Relaxed structures: In0.5625Ga0.4375As0.3125P0.6875/In0.5625Al0.1875Ga0.25As on InP(001)

Each layer is strained to the substrate's lattice, and an alloy is one quasirandom cell.

A superlattice of the two layers (Al4As33Ga16In28P15), relaxed in r2SCAN:
96
Lattice="8.3226 0 0 0 8.3226 0 0 0 34.5453" pbc="T T T"
Ga 4.17 0.037 0.654
In 0.012 0.052 0.656
Ga 4.216 4.138 0.678
Ga 8.275 4.119 0.679
As 2.092 4.056 1.989
P 6.24 4.166 1.969
As 2.203 0.118 2.109
As 6.138 8.317 2.08
Ga 2.169 2.134 3.511
In 6.173 2.159 3.525
In 2.116 6.205 3.498
In 6.206 6.163 3.557
As 0.12 2.087 4.859
P 0.025 6.238 4.932
P 4.05 2.206 4.964
P 4.131 6.128 5.043
In 4.105 0.025 6.351
Ga 4.102 4.148 6.363
In 0.067 4.185 6.408
In 0.071 8.3 6.403
P 6.122 4.147 7.625
P 6.234 0.012 7.73
P 2.213 4.163 7.833
P 2.107 0.004 7.947
In 6.208 2.113 9.135
Ga 2.171 6.204 9.144
In 6.159 6.21 9.111
Ga 2.129 2.125 9.165
P 0.101 2.193 10.44
As 0.102 6.133 10.468
P 4.07 2.084 10.555
P 4.058 6.236 10.577
Ga 4.098 0.006 11.81
In 0.067 0.057 11.846
Ga 0.014 4.1 11.846
Ga 4.147 4.15 11.825
P 6.231 4.156 13.042
As 2.094 4.084 13.23
As 6.125 8.311 13.163
As 2.208 0.08 13.358
In 6.156 2.155 14.608
In 6.204 6.151 14.638
Ga 2.177 2.129 14.704
In 2.11 6.198 14.782
As 0.079 2.089 15.983
P 4.086 2.196 16.12
P 8.273 6.229 16.12
P 4.205 6.121 16.229
In 4.168 0.029 17.529
Ga 4.155 4.127 17.529
In 8.297 0.001 17.551
In 8.31 4.154 17.576
As 6.114 4.038 19.018
As 2.192 4.16 18.983
As 6.226 0.116 19.136
As 2.078 8.311 19.078
Al 6.197 2.117 20.549
In 6.19 6.201 20.501
In 2.116 2.108 20.588
In 2.131 6.202 20.596
As 8.2 2.19 21.97
As 8.286 6.14 22.042
As 4.279 2.076 22.094
As 4.2 6.245 22.18
Ga 8.258 4.15 23.448
Al 4.211 0.015 23.484
In 8.247 0.019 23.465
Ga 4.21 4.146 23.473
As 2.069 4.146 24.711
As 2.174 0.008 24.813
As 6.237 4.153 24.915
As 6.121 0.001 25.023
In 2.114 2.113 26.33
Al 6.209 2.106 26.333
In 2.11 6.203 26.321
Ga 6.206 6.205 26.329
As 8.22 2.079 27.706
As 8.213 6.243 27.726
As 4.266 2.185 27.822
As 4.268 6.141 27.837
In 4.217 0.011 29.297
In 8.258 0.013 29.29
In 8.258 4.149 29.281
Ga 4.225 4.152 29.281
As 2.185 4.163 30.633
As 6.133 4.079 30.824
As 2.073 8.317 30.777
As 6.241 0.091 30.944
In 2.12 2.131 32.273
Al 6.207 2.119 32.307
In 2.116 6.187 32.278
In 6.216 6.211 32.354
As 8.23 2.203 33.692
As 4.259 2.096 33.805
As 0.029 6.132 33.838
As 4.14 6.241 33.923
